Relaxed structures from a DFT study of these cases:
- Cu on In's site with added H near the interface of amorphous Al2O3 on bixbyite In2O3(001)
- Cu on In's site near the interface of amorphous Al2O3 on bixbyite In2O3(001)

They can include metastable forms and reference structures, such as a clean host or a free molecule. Learned potentials proposed many of the starting structures, and made any amorphous part.

A periodic cell (Al44CuIn47O138), relaxed in r2SCAN:
230
Lattice="10.1571 0 0 0 10.1571 0 0 0 26.5713" pbc="T T T"
O 6.498 4.041 0.12
O 1.97 4.523 0.259
O 3.895 9.485 0.343
In 2.692 7.779 0.945
In 7.89 2.706 1.119
In 0.1 4.973 1.079
In 7.62 7.77 1.144
In 0.229 9.842 1.065
In 2.724 2.799 1.233
In 5.307 0.583 1.251
In 5.37 5.449 1.259
O 9.335 1.252 2.104
O 1.218 6.449 2.137
O 6.332 9.11 2.143
O 4.225 4.042 2.221
O 4.03 6.807 2.333
O 1.742 9.182 2.41
O 3.686 1.351 2.546
O 8.761 4.145 2.482
O 6.819 6.349 2.53
O 9.097 8.668 2.474
O 6.53 1.75 2.631
O 1.392 3.647 2.678
In 7.855 0.135 3.34
In 2.685 5.256 3.313
In 10.008 2.681 3.689
In 0.513 7.778 3.657
In 5.553 7.767 3.678
In 4.947 2.693 3.766
In 2.696 0.161 3.994
In 7.827 5.235 4.067
O 1.385 1.71 4.83
O 6.485 3.679 4.841
O 9.145 6.822 4.826
O 4.041 8.733 4.759
O 8.785 1.274 4.899
O 3.698 4.154 4.896
O 1.768 6.376 4.873
O 6.832 9.194 4.867
O 6.37 6.446 5.249
O 1.286 9.123 5.219
O 4.141 1.337 5.275
O 9.24 4.043 5.258
In 2.727 2.711 6.22
In 5.28 4.896 6.246
In 0.206 5.592 6.221
In 2.716 7.784 6.218
In 7.8 7.788 6.234
In 5.271 9.974 6.218
In 0.204 0.517 6.253
In 7.83 2.703 6.253
O 6.4 1.353 7.194
O 1.309 4.052 7.16
O 4.154 6.442 7.193
O 9.231 9.14 7.202
O 3.689 9.206 7.546
O 1.76 1.293 7.586
O 4.111 3.648 7.632
O 6.882 4.125 7.589
O 8.785 6.365 7.605
O 1.39 6.818 7.643
O 6.457 8.752 7.641
O 9.161 1.779 7.721
In 7.808 0.161 8.437
In 2.751 5.228 8.406
In 5.619 2.688 8.782
In 0.57 2.75 8.811
In 4.92 7.79 8.761
In 10.004 7.756 8.773
In 2.706 0.161 9.102
In 7.842 5.221 9.147
O 6.488 6.799 9.848
O 4.061 1.71 9.918
O 1.892 4.045 9.867
O 1.352 8.745 9.881
O 6.861 1.285 9.966
O 3.698 6.383 9.951
O 8.74 9.12 9.952
O 9.301 3.798 10.097
O 6.41 4.047 10.311
O 4.106 9.136 10.317
O 1.264 1.312 10.363
O 9.297 6.342 10.435
In 5.196 0.529 11.33
In 2.662 2.692 11.296
In 7.808 2.72 11.339
Cu 0.118 5.008 11.314
In 5.252 5.577 11.282
In 2.685 7.791 11.261
In 7.728 7.762 11.334
In 0.125 9.96 11.326
O 4.12 4.018 12.165
O 1.107 6.34 12.224
O 6.263 9.115 12.234
O 9.168 1.322 12.376
O 1.164 3.769 12.521
O 6.379 1.789 12.648
O 6.736 6.373 12.629
O 3.953 6.841 12.687
O 9.085 8.739 12.67
O 1.669 9.085 12.671
O 3.543 1.314 12.834
O 8.587 4.044 12.76
In 2.645 5.238 13.305
In 7.647 0.117 13.441
In 0.371 7.662 13.815
In 4.872 2.724 13.866
In 9.92 2.782 13.881
In 5.45 7.741 13.937
In 7.792 5.295 14.185
In 2.501 0.059 14.272
O 3.634 4.178 14.767
O 8.855 6.97 14.886
O 6.926 8.95 14.888
O 1.008 1.457 15.041
O 4.097 9.03 15.002
O 6.624 3.568 15.122
O 8.621 1.12 15.204
O 5.744 1.228 15.212
O 2.01 6.315 15.172
O 5.987 6.128 15.26
O 9.273 4.154 15.383
O 1.04 8.928 15.428
Al 7.195 1.999 15.788
Al 7.964 8.087 15.956
Al 4.718 0.126 16.094
Al 10.075 0.199 16.074
Al 2.982 4.934 16.244
O 3.277 1.151 16.253
Al 5.98 4.748 16.296
O 1.533 3.893 16.44
Al 1.622 7.337 16.636
Al 1.863 2.107 16.702
Al 10.15 4.794 16.741
O 9.094 9.079 16.929
O 4.549 4.095 17.087
O 0.071 6.531 17.203
O 7.418 4.883 17.407
O 7.026 7.599 17.355
O 0.583 1.096 17.511
O 7.258 2.063 17.556
O 2.814 6.154 17.574
O 5.529 9.892 17.587
O 1.436 8.526 18.008
O 9.716 3.958 18.339
Al 7.963 3.47 18.417
Al 7.571 6.331 18.409
Al 9.839 8.15 18.358
O 2.408 2.772 18.46
Al 4.124 3.201 18.544
Al 5.824 8.295 18.575
Al 6.476 0.813 18.712
O 4.11 7.983 18.963
Al 0.738 0.716 19.251
Al 1.061 3.597 19.345
Al 2.574 8.724 19.337
O 4.978 1.82 19.367
Al 3.312 6.221 19.358
O 6.191 6.606 19.409
O 8.881 6.967 19.453
O 4.257 4.576 19.633
O 6.792 9.408 19.596
O 9.72 9.549 19.604
O 6.898 3.916 19.722
O 2.438 0.275 19.754
O 7.692 1.452 20.03
O 0.282 2.196 20.162
O 1.855 4.895 20.229
O 2.075 7.332 20.28
Al 5.923 5.326 20.596
Al 8.216 9.843 20.653
Al 3.915 1.023 20.763
Al 6.473 2.576 20.913
O 4.267 6.266 21.211
Al 8.555 6.792 21.256
Al 3.677 4.26 21.408
O 3.088 2.492 21.498
Al 9.254 2.276 21.559
Al 1.649 6.181 21.627
O 5.524 1.234 21.728
O 7.296 5.684 21.735
O 5.43 3.956 21.784
O 7.888 8.381 21.798
O 3.732 9.505 21.765
O 9.158 0.546 22.014
O 10.042 6.127 22.001
O 7.749 2.959 22.097
Al 3.986 7.728 22.189
O 0.142 3.395 22.499
O 2.477 4.69 22.676
Al 1.823 2.867 22.806
O 1.492 0.981 22.938
O 2.393 7.366 22.853
Al 6.938 4.251 23.079
Al 2.936 0.007 23.199
Al 6.943 8.305 23.345
Al 0.002 0.09 23.392
Al 9.96 4.963 23.4
Al 5.734 1.2 23.472
O 5.219 7.749 23.485
O 0.115 8.588 23.953
O 6.904 10.034 23.982
O 4.112 0.935 24.117
O 6.171 2.742 24.16
O 8.435 4.681 24.167
O 6.13 5.404 24.169
O 7.954 7.388 24.439
Al 1.762 7.719 24.536
O 1.665 3.162 24.59
O 0.858 5.886 24.561
O 2.507 9.362 24.657
O 9.5 1.07 24.778
Al 4.837 6.372 24.888
Al 2.334 4.88 25.144
O 4.116 4.597 25.294
Al 7.497 5.804 25.264
Al 7.935 0.367 25.375
O 3.142 6.824 25.444
Al 9.457 7.785 25.393
Al 0.483 2.263 25.571
Al 5.282 3.288 25.573
Al 3.247 0.485 25.747
O 6.03 6.749 26.289
O 0.889 8.087 26.325
O 8.623 9.163 26.309
O 4.24 2.021 26.431
O 1.61 1.184 26.525
O 6.961 1.188 26.524
O 8.803 6.352 26.544
O 9.606 3.236 26.559

A periodic cell (Al44CuIn47O138), relaxed in r2SCAN:
230
Lattice="10.1571 0 0 0 10.1571 0 0 0 26.5713" pbc="T T T"
O 6.484 4.03 0.135
O 1.963 4.525 0.263
O 3.883 9.486 0.351
In 2.682 7.779 0.944
In 7.881 2.705 1.122
In 0.09 4.973 1.08
In 7.607 7.769 1.14
In 0.219 9.842 1.065
In 2.713 2.8 1.234
In 5.296 0.586 1.252
In 5.355 5.446 1.26
O 9.326 1.254 2.11
O 1.205 6.449 2.145
O 6.319 9.111 2.14
O 4.207 4.049 2.237
O 4.013 6.808 2.336
O 1.728 9.184 2.416
O 8.749 4.147 2.491
O 6.802 6.352 2.53
O 9.081 8.671 2.473
O 3.671 1.355 2.553
O 6.514 1.754 2.635
O 1.381 3.647 2.684
In 7.841 0.14 3.334
In 2.665 5.26 3.32
In 9.989 2.691 3.692
In 0.494 7.78 3.656
In 5.529 7.776 3.673
In 4.931 2.696 3.77
In 2.674 0.17 3.998
In 7.807 5.245 4.07
O 1.365 1.727 4.848
O 6.46 3.696 4.841
O 9.123 6.83 4.819
O 4.018 8.743 4.761
O 8.759 1.291 4.897
O 3.672 4.158 4.919
O 1.743 6.373 4.889
O 6.805 9.213 4.86
O 6.338 6.46 5.247
O 1.262 9.131 5.222
O 4.116 1.353 5.286
O 9.228 4.053 5.277
In 0.176 0.529 6.247
In 2.71 2.723 6.24
In 0.179 5.603 6.239
In 2.689 7.794 6.223
In 7.774 7.811 6.215
In 5.247 9.987 6.219
In 7.796 2.718 6.253
In 5.239 4.917 6.253
O 6.361 1.379 7.202
O 1.295 4.067 7.239
O 4.113 6.455 7.199
O 9.198 9.164 7.19
O 3.66 9.222 7.544
O 1.74 1.304 7.596
O 6.824 4.15 7.574
O 8.753 6.4 7.574
O 6.432 8.771 7.633
O 9.133 1.79 7.712
O 4.05 3.677 7.696
O 1.355 6.83 7.663
In 7.772 0.187 8.437
In 2.701 5.251 8.455
In 0.549 2.723 8.809
In 5.597 2.716 8.809
In 4.889 7.808 8.755
In 9.965 7.811 8.766
In 2.702 0.173 9.117
In 7.769 5.297 9.102
O 4.032 1.736 9.941
O 9.297 3.91 9.94
O 3.683 6.372 9.949
O 6.435 6.84 9.85
O 1.343 8.768 9.877
O 8.721 9.184 9.949
O 6.857 1.334 9.969
O 1.727 4.149 10.064
O 6.439 4.076 10.309
O 4.104 9.148 10.317
O 1.255 1.343 10.362
O 9.192 6.452 10.389
Cu 0.203 5.083 10.951
In 5.208 0.545 11.348
In 5.256 5.584 11.299
In 2.686 7.784 11.261
In 7.714 7.793 11.336
In 0.125 9.965 11.332
In 2.657 2.646 11.399
In 7.838 2.766 11.35
O 4.175 3.989 12.146
O 1.169 6.281 12.076
O 6.275 9.131 12.241
O 9.183 1.337 12.361
O 6.427 1.815 12.648
O 6.762 6.361 12.619
O 8.755 4.087 12.687
O 3.972 6.838 12.685
O 9.108 8.736 12.667
O 1.682 9.073 12.667
O 3.634 1.243 12.855
O 1.473 3.518 12.885
In 2.671 5.201 13.306
In 7.671 0.124 13.451
In 0.41 7.612 13.771
In 4.909 2.725 13.872
In 9.997 2.756 13.899
In 5.48 7.718 13.945
In 7.862 5.267 14.145
In 2.534 0.021 14.284
O 3.849 4.322 14.78
O 8.906 6.945 14.858
O 6.962 8.93 14.878
O 4.132 9.006 15.021
O 1.039 1.372 15.076
O 6.676 3.555 15.093
O 1.979 6.288 15.126
O 8.657 1.099 15.203
O 5.794 1.216 15.205
O 6.115 6.15 15.266
O 9.291 4.109 15.386
O 1.073 8.867 15.423
Al 7.243 1.994 15.786
Al 7.986 8.038 15.937
Al 4.764 0.117 16.09
Al 10.11 0.154 16.079
Al 3.034 4.908 16.241
O 3.332 1.154 16.256
Al 5.998 4.735 16.252
O 1.59 3.855 16.391
Al 1.622 7.325 16.599
Al 1.89 2.066 16.705
Al 0.04 4.762 16.719
O 9.119 9.037 16.916
O 4.596 4.072 17.103
O 0.093 6.496 17.196
O 7.429 4.865 17.397
O 7.055 7.593 17.361
O 0.608 1.061 17.524
O 2.838 6.143 17.542
O 7.29 2.047 17.557
O 5.558 9.883 17.589
O 1.449 8.498 17.999
O 9.751 3.93 18.319
Al 7.985 3.466 18.403
Al 7.58 6.308 18.401
Al 9.855 8.118 18.353
O 2.428 2.761 18.456
Al 4.148 3.184 18.546
Al 5.847 8.284 18.572
Al 6.503 0.802 18.713
O 4.129 7.967 18.951
Al 0.748 0.69 19.26
Al 1.078 3.572 19.346
Al 3.336 6.211 19.338
Al 2.59 8.706 19.32
O 5.002 1.808 19.376
O 6.207 6.592 19.409
O 8.894 6.937 19.45
O 4.271 4.566 19.631
O 6.805 9.396 19.603
O 9.732 9.52 19.606
O 6.927 3.901 19.723
O 2.454 0.254 19.753
O 7.712 1.435 20.043
O 0.296 2.175 20.165
O 1.868 4.874 20.229
O 2.097 7.313 20.269
Al 5.936 5.311 20.594
Al 8.23 9.823 20.656
Al 3.927 1.009 20.764
Al 6.483 2.561 20.912
O 4.281 6.253 21.212
Al 8.561 6.774 21.249
Al 3.682 4.251 21.402
O 3.095 2.479 21.498
Al 9.253 2.259 21.551
Al 1.659 6.167 21.615
O 5.531 1.222 21.733
O 7.304 5.669 21.74
O 5.438 3.942 21.78
O 7.896 8.363 21.799
O 3.742 9.495 21.771
O 9.169 0.53 22.017
O 10.052 6.116 21.997
O 7.752 2.94 22.107
Al 3.992 7.715 22.185
O 0.143 3.383 22.494
O 2.483 4.679 22.677
Al 1.826 2.859 22.803
O 2.396 7.356 22.847
O 1.498 0.975 22.947
Al 6.942 4.239 23.079
Al 2.943 10.155 23.201
Al 6.947 8.295 23.342
Al 0.008 0.083 23.397
Al 9.965 4.953 23.394
Al 5.737 1.192 23.475
O 5.222 7.737 23.486
O 0.118 8.58 23.957
O 6.905 10.024 23.984
O 4.115 0.927 24.125
O 6.172 2.733 24.169
O 8.441 4.674 24.168
O 6.131 5.39 24.176
O 7.955 7.383 24.442
Al 1.762 7.709 24.528
O 1.658 3.161 24.591
O 0.857 5.883 24.561
O 2.507 9.354 24.658
O 9.498 1.064 24.782
Al 4.838 6.366 24.885
Al 2.33 4.877 25.144
O 4.112 4.592 25.3
Al 7.501 5.8 25.259
Al 7.932 0.361 25.375
O 3.141 6.819 25.443
Al 9.459 7.779 25.395
Al 0.476 2.261 25.57
Al 5.278 3.283 25.575
Al 3.24 0.481 25.748
O 6.027 6.744 26.291
O 0.885 8.084 26.332
O 8.62 9.157 26.31
O 4.232 2.019 26.437
O 1.603 1.182 26.527
O 6.96 1.179 26.53
O 8.799 6.346 26.548
O 9.601 3.232 26.567

A periodic cell (Al44CuIn47O138, charge +3, net moment 1 μB), relaxed in r2SCAN:
230
Lattice="10.1571 0 0 0 10.1571 0 0 0 26.5713" pbc="T T T"
O 6.707 4.115 0.065
O 2.137 4.544 0.167
O 3.921 9.354 0.313
In 2.66 7.714 0.938
In 0.195 4.953 0.976
In 0.231 9.787 1.051
In 7.971 2.707 1.156
In 2.764 2.764 1.166
In 5.314 5.399 1.161
In 7.629 7.714 1.162
In 5.29 0.502 1.27
O 9.344 1.217 2.088
O 1.232 6.394 2.112
O 6.344 9.075 2.141
O 4.27 3.979 2.204
O 4.014 6.748 2.308
O 1.739 9.12 2.394
O 3.694 1.304 2.537
O 8.837 4.143 2.492
O 6.777 6.284 2.5
O 9.099 8.629 2.47
O 6.55 1.72 2.594
O 1.435 3.605 2.606
In 7.859 0.104 3.317
In 2.704 5.204 3.287
In 0.505 7.711 3.623
In 5.537 7.712 3.646
In 4.97 2.65 3.737
In 10.039 2.678 3.661
In 2.689 0.125 3.952
In 7.828 5.21 4.033
O 4.037 8.706 4.733
O 1.382 1.688 4.822
O 6.482 3.661 4.834
O 9.137 6.787 4.813
O 6.822 9.176 4.85
O 8.772 1.266 4.863
O 3.709 4.121 4.902
O 1.761 6.305 4.865
O 6.364 6.423 5.237
O 1.274 9.075 5.164
O 4.147 1.312 5.258
O 9.255 4.008 5.287
In 0.155 0.426 6.145
In 2.761 2.673 6.183
In 7.792 2.681 6.219
In 5.271 4.888 6.23
In 0.184 5.57 6.216
In 2.7 7.772 6.162
In 7.789 7.78 6.195
In 5.267 9.945 6.188
O 6.351 1.353 7.208
O 1.345 4 7.249
O 4.134 6.439 7.17
O 9.208 9.116 7.194
O 1.78 1.173 7.5
O 3.674 9.182 7.527
O 6.854 4.133 7.603
O 8.776 6.384 7.59
O 1.35 6.834 7.605
O 6.435 8.726 7.629
O 9.089 1.708 7.663
O 4.05 3.665 7.71
In 2.699 5.296 8.334
In 7.746 0.132 8.422
In 0.573 2.505 8.584
In 4.861 7.787 8.735
In 5.621 2.711 8.793
In 9.976 7.769 8.795
In 2.737 0.142 9.088
In 7.762 5.373 9.103
O 9.877 4.031 9.759
O 6.363 6.839 9.873
O 1.326 8.807 9.882
O 6.847 1.328 9.982
O 4.015 1.761 9.96
O 1.05 4.661 9.96
O 3.556 6.304 9.962
O 8.723 9.189 9.954
O 1.272 1.446 10.31
O 6.557 4.09 10.334
O 4.092 9.132 10.314
O 9.133 6.418 10.478
In 5.183 0.534 11.347
In 5.235 5.612 11.304
In 2.641 7.825 11.294
In 0.101 10.024 11.313
In 7.747 2.725 11.419
In 7.699 7.815 11.352
In 2.654 2.617 11.453
Cu 0.033 5.08 11.567
O 4.085 4.04 12.11
O 6.255 9.155 12.255
O 9.176 1.439 12.356
O 1.137 6.459 12.358
O 1.261 3.764 12.617
O 8.756 4.218 12.602
O 6.738 6.385 12.646
O 1.662 9.219 12.641
O 6.367 1.825 12.678
O 3.978 6.886 12.666
O 9.067 8.841 12.677
O 3.585 1.314 12.878
In 2.675 5.313 13.375
In 7.634 0.147 13.483
In 0.355 7.782 13.842
In 4.883 2.75 13.924
In 9.989 2.796 13.935
In 5.447 7.754 13.982
In 7.831 5.353 14.19
In 2.508 0.081 14.323
O 3.733 4.248 14.779
O 8.874 7.023 14.892
O 6.922 8.973 14.904
O 4.114 9.071 15.022
O 1.04 1.489 15.081
O 6.695 3.6 15.081
O 8.653 1.167 15.183
O 5.778 1.267 15.211
O 2.115 6.345 15.232
O 9.336 4.224 15.335
O 6.032 6.146 15.279
O 1.055 8.985 15.425
Al 7.23 2.033 15.801
Al 7.97 8.12 15.97
Al 4.739 0.179 16.101
Al 10.102 0.23 16.11
O 3.306 1.209 16.28
Al 6.025 4.748 16.299
Al 3.055 4.97 16.284
O 1.587 3.932 16.437
Al 1.694 7.328 16.693
Al 1.886 2.153 16.767
Al 0.032 4.805 16.77
O 9.1 9.11 16.93
O 4.601 4.1 17.117
O 0.131 6.54 17.229
O 7.478 4.88 17.39
O 7.038 7.62 17.36
O 0.587 1.139 17.544
O 7.296 2.106 17.553
O 2.958 6.213 17.608
O 5.6 9.954 17.554
O 1.428 8.575 17.977
O 9.771 3.982 18.386
Al 7.501 6.316 18.409
Al 9.829 8.156 18.351
O 2.401 2.84 18.515
Al 8.007 3.48 18.463
Al 5.858 8.387 18.528
Al 4.128 3.241 18.588
Al 6.499 0.862 18.711
O 4.152 8.166 18.957
Al 0.716 0.743 19.288
Al 3.665 6.394 19.324
O 6.021 6.551 19.297
Al 2.559 8.773 19.298
O 4.983 1.845 19.369
O 8.801 6.969 19.45
Al 1.078 3.608 19.481
O 6.817 9.436 19.587
O 9.726 9.544 19.622
O 6.892 3.967 19.718
O 4.192 4.604 19.691
O 2.417 0.302 19.76
O 7.691 1.492 20.002
O 2.123 7.275 20.123
O 0.263 2.203 20.229
O 1.809 4.742 20.637
Al 5.878 5.319 20.611
Al 8.217 9.888 20.654
Al 3.914 1.026 20.76
Al 6.484 2.591 20.905
O 4.326 6.343 21.197
Al 8.472 6.819 21.251
O 3.073 2.442 21.528
Al 3.606 4.239 21.494
Al 1.502 6.323 21.464
O 5.543 1.219 21.709
Al 9.302 2.312 21.663
O 5.415 3.945 21.783
O 7.189 5.76 21.773
O 7.882 8.421 21.796
O 3.708 9.493 21.753
O 9.126 0.572 22.044
O 9.955 6.149 21.979
O 7.773 3.029 22.068
Al 3.964 7.742 22.184
O 0.203 3.394 22.636
O 2.328 7.307 22.75
Al 1.898 2.799 22.93
O 1.464 0.926 22.968
Al 6.843 4.233 23.078
O 2.812 4.468 23.085
Al 2.914 10.131 23.19
Al 6.977 8.333 23.34
Al 10.127 0.05 23.401
Al 5.712 1.167 23.447
Al 9.885 4.973 23.402
O 5.228 7.826 23.476
O 0.067 8.536 23.946
O 6.901 10.034 23.999
O 4.104 0.874 24.122
O 6.185 2.708 24.125
O 8.323 4.7 24.141
O 5.919 5.342 24.26
O 0.861 5.81 24.515
O 7.872 7.328 24.459
Al 1.72 7.606 24.482
O 2.531 9.237 24.613
O 1.756 2.987 24.708
O 9.492 1.027 24.805
Al 2.475 4.773 24.949
Al 4.917 6.678 24.87
O 3.189 6.681 25.279
Al 7.909 0.387 25.388
Al 7.436 5.695 25.367
Al 9.399 7.757 25.387
Al 0.513 2.157 25.598
O 4.304 4.399 25.601
Al 3.249 0.367 25.735
Al 5.533 3.025 25.716
O 6.033 6.807 26.311
O 0.883 8.002 26.291
O 8.58 9.162 26.322
O 6.893 1.345 26.433
O 4.286 1.884 26.466
O 8.805 6.318 26.542
O 1.626 1.057 26.553
O 9.684 3.204 26.565

A periodic cell (Al44CuIn47O138, charge +4), relaxed in r2SCAN:
230
Lattice="10.1571 0 0 0 10.1571 0 0 0 26.5713" pbc="T T T"
O 6.75 4.164 0.038
O 8.819 6.342 0.01
O 2.235 4.537 0.104
O 3.963 9.354 0.276
In 0.293 4.946 0.972
In 2.672 7.732 0.956
In 0.266 9.813 1.058
In 8.034 2.735 1.179
In 2.805 2.78 1.155
In 5.381 5.431 1.231
In 7.703 7.755 1.225
In 5.293 0.509 1.287
O 9.379 1.245 2.081
O 1.279 6.418 2.103
O 6.376 9.099 2.143
O 4.321 3.985 2.175
O 4.06 6.774 2.315
O 1.781 9.143 2.392
O 3.72 1.321 2.526
O 8.886 4.173 2.487
O 6.835 6.315 2.514
O 9.153 8.671 2.498
O 6.585 1.739 2.564
O 1.468 3.641 2.572
In 7.896 0.141 3.343
In 2.748 5.226 3.298
In 0.556 7.734 3.649
In 5.011 2.666 3.74
In 10.088 2.709 3.675
In 5.579 7.742 3.678
In 2.729 0.144 3.968
In 7.883 5.225 4.056
O 4.073 8.727 4.738
O 1.429 1.708 4.802
O 6.532 3.669 4.824
O 9.185 6.809 4.838
O 8.825 1.292 4.875
O 3.756 4.136 4.865
O 1.804 6.338 4.857
O 6.861 9.196 4.852
O 4.189 1.329 5.247
O 6.42 6.437 5.234
O 1.316 9.102 5.18
O 9.29 4.03 5.278
In 0.211 0.468 6.176
In 2.797 2.696 6.178
In 7.842 2.698 6.238
In 5.316 4.898 6.219
In 0.239 5.577 6.228
In 2.744 7.787 6.183
In 7.83 7.799 6.213
In 5.3 9.967 6.206
O 6.409 1.358 7.205
O 1.386 4.025 7.174
O 4.192 6.458 7.151
O 9.25 9.143 7.193
O 1.807 1.221 7.507
O 3.704 9.21 7.53
O 4.126 3.666 7.644
O 6.901 4.143 7.595
O 8.816 6.392 7.641
O 1.403 6.823 7.621
O 6.473 8.739 7.628
O 9.135 1.754 7.712
In 2.79 5.288 8.335
In 7.795 0.134 8.442
In 0.626 2.587 8.622
In 4.896 7.819 8.748
In 5.631 2.69 8.784
In 10.028 7.78 8.773
In 2.736 0.165 9.098
In 7.718 5.388 9.109
O 1.933 4.092 9.914
O 0.453 4.262 9.904
O 3.668 6.391 9.931
O 6.414 6.862 9.883
O 1.348 8.786 9.873
O 6.861 1.298 9.981
O 4.037 1.762 9.952
O 8.741 9.1 9.952
O 1.247 1.382 10.324
O 6.523 4.072 10.315
O 4.098 9.16 10.315
O 9.12 6.223 10.61
In 5.228 5.61 11.306
In 2.674 7.836 11.281
In 0.112 9.998 11.32
In 5.154 0.532 11.366
In 2.627 2.665 11.409
In 7.695 2.677 11.417
In 7.707 7.787 11.385
Cu 10.148 5.097 11.719
O 4.088 4.045 12.152
O 1.18 6.489 12.278
O 6.249 9.142 12.257
O 9.151 1.398 12.36
O 1.141 3.892 12.642
O 8.681 4.133 12.581
O 6.328 1.798 12.691
O 6.723 6.368 12.651
O 3.984 6.897 12.673
O 9.074 8.811 12.678
O 1.663 9.197 12.653
O 3.519 1.346 12.869
In 2.679 5.342 13.366
In 7.629 0.123 13.479
In 0.37 7.75 13.837
In 4.836 2.753 13.921
In 9.926 2.767 13.942
In 5.432 7.766 13.989
In 7.796 5.339 14.184
In 2.48 0.084 14.32
O 3.663 4.24 14.789
O 8.855 7.013 14.873
O 6.907 8.973 14.915
O 4.08 9.069 15.022
O 1.002 1.482 15.079
O 6.646 3.597 15.076
O 8.615 1.167 15.187
O 5.723 1.266 15.223
O 2.04 6.355 15.214
O 9.285 4.219 15.324
O 6.002 6.15 15.274
O 1.026 8.971 15.442
Al 7.179 2.026 15.792
Al 7.95 8.1 15.971
Al 4.695 0.17 16.113
Al 10.066 0.218 16.115
O 3.262 1.201 16.29
Al 5.981 4.753 16.29
Al 2.987 4.967 16.281
O 1.525 3.928 16.445
Al 1.624 7.349 16.674
Al 1.841 2.148 16.757
Al 10.131 4.808 16.759
O 9.066 9.103 16.941
O 4.554 4.114 17.11
O 0.066 6.545 17.227
O 7.434 4.876 17.386
O 7.009 7.608 17.365
O 0.549 1.134 17.545
O 7.245 2.096 17.546
O 2.864 6.202 17.607
O 5.537 9.927 17.575
O 1.389 8.568 17.995
Al 7.956 3.474 18.448
O 9.717 3.973 18.376
Al 7.492 6.309 18.409
Al 9.793 8.149 18.364
O 2.368 2.83 18.508
Al 4.093 3.237 18.565
Al 5.822 8.354 18.55
Al 6.47 0.839 18.696
O 4.108 8.105 18.977
Al 0.69 0.733 19.282
Al 3.529 6.359 19.326
Al 2.526 8.759 19.309
O 4.962 1.858 19.373
Al 1.031 3.602 19.446
O 6.061 6.579 19.36
O 8.787 6.95 19.469
O 6.782 9.427 19.594
O 9.697 9.541 19.632
O 6.851 3.974 19.713
O 4.156 4.605 19.67
O 2.396 0.293 19.761
O 7.668 1.486 19.986
O 0.244 2.196 20.231
O 2.059 7.277 20.163
O 1.76 4.746 20.592
Al 5.829 5.317 20.604
Al 8.185 9.874 20.646
Al 3.877 1.028 20.744
Al 6.434 2.575 20.858
O 4.256 6.303 21.21
Al 8.406 6.788 21.252
O 3.038 2.446 21.526
Al 3.556 4.251 21.465
Al 1.448 6.291 21.498
Al 9.251 2.3 21.63
O 5.512 1.199 21.688
O 5.361 3.922 21.772
O 7.101 5.752 21.843
O 7.855 8.401 21.803
O 3.682 9.475 21.757
O 9.076 0.567 22.048
O 7.733 3.034 22.018
O 9.888 6.119 22.001
Al 3.911 7.722 22.174
O 0.118 3.378 22.662
O 2.281 7.302 22.777
Al 1.833 2.802 22.887
O 1.436 0.92 22.956
Al 6.783 4.174 23.032
O 2.692 4.517 23.021
Al 2.893 10.137 23.182
Al 6.971 8.317 23.345
Al 10.098 0.054 23.389
Al 5.704 1.139 23.414
Al 9.78 4.96 23.418
O 5.218 7.796 23.467
O 0.026 8.544 23.956
O 6.884 10.015 24.013
O 4.104 0.867 24.112
O 6.245 2.662 24.086
O 8.168 4.725 24.149
O 5.478 5.178 24.316
O 0.776 5.793 24.535
O 7.825 7.299 24.492
Al 1.677 7.632 24.495
O 2.524 9.241 24.613
O 1.763 2.985 24.669
O 9.493 1.033 24.808
Al 2.398 4.784 24.876
Al 4.849 6.805 24.913
O 4.564 4.373 25.207
O 3.143 6.667 25.294
Al 7.906 0.408 25.378
Al 9.372 7.774 25.4
Al 7.463 5.688 25.492
Al 0.531 2.16 25.582
Al 3.265 0.379 25.719
Al 5.698 2.903 25.73
O 6.02 6.764 26.282
O 0.871 8.023 26.294
O 8.558 9.187 26.333
O 6.901 1.436 26.392
O 4.324 1.92 26.447
O 1.655 1.073 26.541
O 9.71 3.238 26.531
